Relaxed structures from a DFT study of interstitial H at the 1/2⟨110⟩ 60° dislocation in Al (Fm-3m)

They can include metastable forms and reference structures, such as a clean host or a free molecule. Learned potentials proposed many of the starting structures, and made any amorphous part.

The defect in the perfect supercell (Al243H), relaxed in PBEsol with the first 33 atoms held:
244
Lattice="22.1298 0 1.4196 12.2943 20.8642 1.4196 0 0 8.5178" pbc="T T T"
Al 9.016 9.273 1.42
Al 10.655 11.591 1.42
Al 8.196 11.591 2.839
Al 27.867 11.591 2.839
Al 14.753 13.91 2.839
Al 24.589 13.91 2.839
Al 21.31 16.228 2.839
Al 9.016 9.273 4.259
Al 10.655 11.591 4.259
Al 27.048 13.91 4.259
Al 18.851 16.228 4.259
Al 23.769 16.228 4.259
Al 20.491 18.546 4.259
Al 8.196 11.591 5.679
Al 27.867 11.591 5.679
Al 14.753 13.91 5.679
Al 24.589 13.91 5.679
Al 21.31 16.228 5.679
Al 9.016 9.273 7.098
Al 10.655 11.591 7.098
Al 27.048 13.91 7.098
Al 18.851 16.228 7.098
Al 23.769 16.228 7.098
Al 20.491 18.546 7.098
Al 8.196 11.591 8.518
Al 27.867 11.591 8.518
Al 14.753 13.91 8.518
Al 24.589 13.91 8.518
Al 21.31 16.228 8.518
Al 27.048 13.91 9.937
Al 18.851 16.228 9.937
Al 23.769 16.228 9.937
Al 20.491 18.546 9.937
Al 2.461 -0.002 1.421
Al 7.378 0 1.421
Al 12.295 0 1.42
Al 4.099 2.318 1.422
Al 9.017 2.318 1.419
Al 13.936 2.318 1.418
Al 18.838 2.297 1.448
Al 5.738 4.637 1.419
Al 10.655 4.637 1.419
Al 15.564 4.639 1.422
Al 7.377 6.955 1.421
Al 12.291 6.958 1.42
Al 17.208 6.963 1.423
Al 13.931 9.276 1.421
Al 15.574 11.591 1.42
Al 12.295 13.91 1.419
Al 13.933 16.228 1.419
Al 12.3 20.857 1.423
Al 4.918 0 2.839
Al 9.837 -0.002 2.839
Al 1.633 2.319 2.84
Al 6.559 2.319 2.84
Al 11.475 2.318 2.838
Al 16.385 2.312 2.843
Al 21.305 2.325 2.832
Al 3.282 4.638 2.841
Al 8.196 4.637 2.839
Al 13.113 4.638 2.841
Al 18.039 4.633 2.832
Al 22.958 4.642 2.845
Al 4.918 6.957 2.84
Al 9.835 6.955 2.84
Al 14.752 6.957 2.84
Al 19.675 6.965 2.845
Al 24.592 6.96 2.841
Al 6.557 9.274 2.839
Al 11.475 9.274 2.839
Al 16.392 9.274 2.841
Al 21.314 9.277 2.84
Al 26.23 9.274 2.838
Al 13.113 11.592 2.84
Al 18.032 11.592 2.839
Al 22.949 11.595 2.839
Al 9.834 13.91 2.839
Al 19.673 13.91 2.84
Al 29.508 13.908 2.838
Al 11.474 16.227 2.838
Al 16.393 16.226 2.84
Al 26.227 16.226 2.839
Al 31.145 16.227 2.839
Al 13.114 18.545 2.841
Al 18.032 18.545 2.839
Al 22.95 18.546 2.838
Al 27.864 18.542 2.837
Al 32.784 18.547 2.837
Al 29.501 20.854 2.839
Al 2.46 -0.002 4.258
Al 7.377 0 4.258
Al 12.294 -0.001 4.258
Al 22.128 0.004 4.259
Al 4.099 2.317 4.257
Al 9.017 2.318 4.259
Al 13.93 2.317 4.258
Al 18.847 2.311 4.258
Al 5.738 4.637 4.26
Al 10.654 4.636 4.259
Al 15.579 4.637 4.258
Al 20.495 4.644 4.26
Al 7.375 6.957 4.259
Al 12.295 6.955 4.259
Al 17.215 6.951 4.259
Al 22.136 6.963 4.26
Al 13.932 9.275 4.259
Al 18.851 9.277 4.26
Al 23.775 9.278 4.259
Al 15.573 11.594 4.259
Al 20.49 11.594 4.26
Al 25.41 11.593 4.259
Al 12.293 13.91 4.258
Al 17.213 13.909 4.259
Al 22.131 13.913 4.26
Al 13.933 16.226 4.259
Al 28.687 16.224 4.257
Al 15.574 18.545 4.259
Al 25.407 18.544 4.257
Al 30.325 18.543 4.257
Al 27.045 20.86 4.258
Al 31.962 20.854 4.264
Al 9.836 0 5.678
Al 1.648 2.316 5.676
Al 6.558 2.318 5.679
Al 11.474 2.318 5.679
Al 16.384 2.313 5.673
Al 21.303 2.322 5.686
Al 3.276 4.638 5.68
Al 8.196 4.637 5.679
Al 13.114 4.637 5.676
Al 18.037 4.631 5.686
Al 22.957 4.643 5.675
Al 4.917 6.956 5.678
Al 9.835 6.954 5.677
Al 14.752 6.957 5.678
Al 19.674 6.965 5.673
Al 24.591 6.959 5.679
Al 6.557 9.273 5.679
Al 11.475 9.274 5.679
Al 16.393 9.275 5.677
Al 21.312 9.277 5.68
Al 26.23 9.275 5.681
Al 13.113 11.593 5.678
Al 18.032 11.592 5.68
Al 22.95 11.596 5.681
Al 9.834 13.909 5.678
Al 19.672 13.909 5.679
Al 29.506 13.906 5.678
Al 11.475 16.228 5.679
Al 16.393 16.227 5.678
Al 26.226 16.227 5.678
Al 31.146 16.226 5.678
Al 13.114 18.546 5.676
Al 18.032 18.545 5.679
Al 22.95 18.546 5.678
Al 27.861 18.541 5.678
Al 32.785 18.542 5.678
Al 29.501 20.856 5.678
Al 7.378 0 7.098
Al 12.296 0 7.098
Al 4.1 2.316 7.099
Al 9.016 2.32 7.098
Al 13.935 2.318 7.098
Al 18.838 2.296 7.071
Al 5.736 4.636 7.098
Al 10.655 4.637 7.098
Al 15.565 4.638 7.094
Al 20.504 4.659 7.069
Al 7.377 6.954 7.098
Al 12.291 6.958 7.098
Al 17.207 6.962 7.095
Al 22.136 6.965 7.098
Al 13.932 9.276 7.097
Al 18.852 9.273 7.1
Al 23.772 9.277 7.1
Al 15.573 11.591 7.098
Al 20.491 11.592 7.098
Al 25.409 11.593 7.098
Al 12.295 13.91 7.098
Al 17.212 13.909 7.099
Al 22.128 13.911 7.099
Al 13.932 16.228 7.098
Al 28.688 16.225 7.098
Al 15.576 18.544 7.097
Al 25.407 18.546 7.099
Al 30.323 18.542 7.098
Al 12.299 20.856 7.095
Al 17.216 20.861 7.098
Al 27.045 20.86 7.097
Al 31.962 20.854 7.092
Al 9.835 0.001 8.518
Al 14.754 0 8.517
Al 19.67 0.011 8.517
Al 1.647 2.317 8.522
Al 6.557 2.318 8.518
Al 11.476 2.319 8.518
Al 16.403 2.32 8.518
Al 21.341 2.293 8.519
H 19.67 3.48 8.517
Al 3.277 4.637 8.518
Al 8.196 4.635 8.518
Al 13.112 4.639 8.517
Al 22.939 4.636 8.518
Al 18.001 4.662 8.517
Al 19.672 6.944 8.518
Al 4.917 6.955 8.518
Al 9.834 6.955 8.518
Al 14.746 6.961 8.518
Al 24.588 6.955 8.518
Al 6.557 9.273 8.518
Al 11.472 9.275 8.518
Al 16.391 9.274 8.518
Al 21.31 9.275 8.518
Al 26.229 9.273 8.518
Al 13.116 11.592 8.518
Al 18.032 11.59 8.518
Al 22.949 11.593 8.519
Al 9.835 13.91 8.518
Al 19.671 13.909 8.518
Al 29.508 13.908 8.518
Al 11.474 16.229 8.517
Al 16.39 16.227 8.518
Al 26.227 16.227 8.517
Al 31.145 16.226 8.517
Al 13.116 18.545 8.518
Al 18.035 18.544 8.518
Al 22.95 18.546 8.518
Al 27.864 18.542 8.519
Al 32.784 18.547 8.518
Al 14.76 20.859 8.518
Al 29.499 20.853 8.516
Al 22.137 6.966 9.939
Al 18.853 9.273 9.937
Al 23.772 9.277 9.936
Al 20.491 11.593 9.938
Al 25.409 11.592 9.938
Al 17.211 13.909 9.937
Al 22.129 13.911 9.937
Al 28.687 16.227 9.937
Al 15.575 18.543 9.939
Al 25.408 18.546 9.937
Al 30.326 18.544 9.937
Al 17.215 20.861 9.938
Al 20.505 4.66 9.964

The defect in the perfect supercell (Al243H), relaxed in PBEsol with the first 27 atoms held:
244
Lattice="22.1298 0 1.4196 12.2943 20.8642 1.4196 0 0 8.5178" pbc="T T T"
Al 5.737 4.637 1.42
Al 7.377 6.955 1.42
Al 15.573 11.591 1.42
Al 4.918 6.955 2.839
Al 11.475 9.273 2.839
Al 18.032 11.591 2.839
Al 5.737 4.637 4.259
Al 7.377 6.955 4.259
Al 23.769 9.273 4.259
Al 15.573 11.591 4.259
Al 20.491 11.591 4.259
Al 17.212 13.91 4.259
Al 4.918 6.955 5.679
Al 11.475 9.273 5.679
Al 18.032 11.591 5.679
Al 5.737 4.637 7.098
Al 7.377 6.955 7.098
Al 23.769 9.273 7.098
Al 15.573 11.591 7.098
Al 20.491 11.591 7.098
Al 17.212 13.91 7.098
Al 4.918 6.955 8.518
Al 11.475 9.273 8.518
Al 18.032 11.591 8.518
Al 23.769 9.273 9.937
Al 20.491 11.591 9.937
Al 17.212 13.91 9.937
Al -0.001 0.001 0
Al 2.46 0 1.42
Al 7.376 0.001 1.419
Al 12.286 0.003 1.422
Al 17.226 0.023 1.447
Al 4.098 2.319 1.421
Al 9.012 2.322 1.42
Al 13.93 2.327 1.423
Al 18.859 2.33 1.421
Al 10.652 4.639 1.421
Al 15.574 4.636 1.419
Al 12.296 6.954 1.42
Al 17.213 6.956 1.42
Al 9.017 9.274 1.419
Al 13.933 9.273 1.419
Al 10.655 11.591 1.419
Al 12.296 13.906 1.421
Al 13.937 16.225 1.42
Al 0.004 0.002 2.841
Al 4.917 0.001 2.839
Al 9.834 0.001 2.841
Al 19.679 0.005 2.845
Al 1.64 2.32 2.841
Al 6.557 2.318 2.84
Al 11.474 2.32 2.84
Al 16.396 2.329 2.845
Al 21.314 2.324 2.841
Al 3.278 4.637 2.84
Al 8.196 4.638 2.839
Al 13.114 4.637 2.841
Al 18.036 4.641 2.84
Al 22.951 4.638 2.838
Al 9.835 6.956 2.84
Al 14.753 6.955 2.839
Al 19.671 6.958 2.839
Al 24.59 6.955 2.84
Al 6.556 9.274 2.839
Al 16.394 9.273 2.84
Al 21.31 9.274 2.84
Al 26.23 9.272 2.838
Al 8.196 11.591 2.838
Al 13.115 11.59 2.84
Al 22.949 11.59 2.839
Al 27.867 11.591 2.839
Al 9.835 13.908 2.841
Al 14.753 13.909 2.839
Al 19.671 13.909 2.838
Al 24.586 13.906 2.837
Al 29.506 13.91 2.837
Al 11.476 16.226 2.84
Al 16.393 16.229 2.84
Al 21.311 16.227 2.839
Al 26.222 16.218 2.839
Al 31.151 16.221 2.842
Al 13.114 18.546 2.841
Al 18.032 18.546 2.839
Al 22.952 18.545 2.838
Al 32.793 18.545 2.843
Al 27.854 18.524 2.868
Al 2.459 0.001 4.26
Al 7.375 0 4.259
Al 12.3 0 4.258
Al 17.216 0.008 4.26
Al 4.097 2.32 4.259
Al 9.016 2.319 4.259
Al 13.936 2.314 4.259
Al 18.858 2.327 4.26
Al 10.654 4.638 4.259
Al 15.573 4.64 4.26
Al 20.497 4.642 4.259
Al 12.295 6.957 4.259
Al 17.212 6.957 4.26
Al 22.132 6.956 4.26
Al 9.015 9.274 4.258
Al 13.935 9.273 4.259
Al 18.852 9.277 4.26
Al 10.655 11.589 4.259
Al 25.408 11.587 4.256
Al 12.296 13.908 4.259
Al 22.128 13.908 4.257
Al 27.046 13.906 4.257
Al 13.933 16.227 4.259
Al 18.853 16.226 4.259
Al 23.767 16.224 4.258
Al 28.684 16.218 4.264
Al 15.574 18.547 4.259
Al 20.49 18.546 4.257
Al 25.401 18.54 4.262
Al 30.321 18.552 4.252
Al 27.055 20.861 4.252
Al 4.917 0.001 5.679
Al 9.835 0.001 5.676
Al 19.679 0.007 5.675
Al 1.639 2.319 5.678
Al 6.556 2.318 5.678
Al 11.473 2.32 5.677
Al 16.396 2.329 5.673
Al 21.313 2.323 5.679
Al 3.278 4.638 5.679
Al 8.196 4.637 5.679
Al 13.114 4.638 5.677
Al 18.034 4.64 5.68
Al 22.951 4.639 5.68
Al 9.835 6.957 5.678
Al 14.754 6.955 5.68
Al 19.672 6.959 5.681
Al 24.589 6.956 5.677
Al 6.556 9.273 5.678
Al 16.394 9.273 5.679
Al 21.31 9.275 5.678
Al 26.227 9.27 5.678
Al 8.197 11.591 5.679
Al 13.115 11.59 5.678
Al 22.948 11.591 5.678
Al 27.868 11.589 5.678
Al 9.836 13.909 5.676
Al 14.754 13.909 5.679
Al 19.671 13.909 5.678
Al 24.583 13.905 5.678
Al 29.507 13.906 5.678
Al 11.476 16.226 5.678
Al 16.393 16.228 5.678
Al 21.309 16.226 5.677
Al 26.222 16.22 5.678
Al 31.143 16.232 5.679
Al 13.115 18.545 5.677
Al 18.032 18.545 5.678
Al 22.946 18.545 5.677
Al 27.863 18.539 5.678
Al 32.779 18.546 5.679
Al 2.457 0 7.098
Al 7.376 0 7.098
Al 12.286 0.002 7.094
Al 17.225 0.022 7.07
Al 22.127 0.001 7.1
Al 4.098 2.318 7.098
Al 9.013 2.322 7.098
Al 13.928 2.326 7.095
Al 18.858 2.329 7.098
Al 10.653 4.64 7.097
Al 15.574 4.636 7.1
Al 20.494 4.641 7.1
Al 12.295 6.954 7.098
Al 17.213 6.955 7.098
Al 22.131 6.957 7.098
Al 9.017 9.274 7.099
Al 13.933 9.272 7.099
Al 18.85 9.274 7.099
Al 10.654 11.592 7.098
Al 25.409 11.588 7.098
Al 12.297 13.907 7.097
Al 22.128 13.909 7.099
Al 27.044 13.906 7.098
Al 13.937 16.224 7.098
Al 18.852 16.227 7.097
Al 23.766 16.223 7.097
Al 28.683 16.218 7.092
Al 15.573 18.546 7.098
Al 20.49 18.546 7.098
Al 25.4 18.541 7.092
Al 30.319 18.55 7.106
Al 27.053 20.858 7.105
Al 4.918 -0.001 8.518
Al 9.834 0.003 8.517
Al 14.722 0.026 8.517
Al 19.66 -0.001 8.518
Al 1.638 2.319 8.518
Al 6.556 2.319 8.518
Al 11.468 2.324 8.518
Al 16.394 2.308 8.518
Al 21.31 2.319 8.518
Al 3.278 4.637 8.518
Al 8.193 4.639 8.518
Al 13.112 4.637 8.518
Al 18.032 4.639 8.518
Al 22.951 4.637 8.518
Al 9.838 6.956 8.518
Al 14.754 6.953 8.518
Al 19.671 6.957 8.519
Al 24.59 6.955 8.518
Al 6.557 9.274 8.518
Al 16.393 9.272 8.518
Al 21.309 9.274 8.518
Al 26.229 9.272 8.518
Al 8.196 11.593 8.517
Al 13.112 11.59 8.518
Al 22.949 11.591 8.517
Al 27.867 11.59 8.517
Al 9.837 13.909 8.518
Al 14.756 13.908 8.518
Al 19.671 13.909 8.518
Al 24.586 13.906 8.519
Al 29.505 13.91 8.518
Al 11.482 16.222 8.518
Al 16.394 16.228 8.518
Al 21.311 16.228 8.518
Al 26.221 16.217 8.516
Al 31.15 16.22 8.515
Al 13.116 18.544 8.519
Al 18.032 18.548 8.518
Al 22.951 18.546 8.518
Al 27.853 18.523 8.491
Al 32.794 18.544 8.515
Al 20.494 4.641 9.936
Al 22.131 6.956 9.938
Al 18.85 9.274 9.937
Al 25.409 11.59 9.937
Al 22.129 13.91 9.937
Al 27.048 13.908 9.937
Al 18.851 16.228 9.938
Al 23.77 16.227 9.937
Al 28.686 16.239 9.937
Al 15.573 18.546 9.938
Al 20.492 18.547 9.938
Al 25.419 18.547 9.937
Al 30.357 18.521 9.938
H 28.688 19.706 9.937
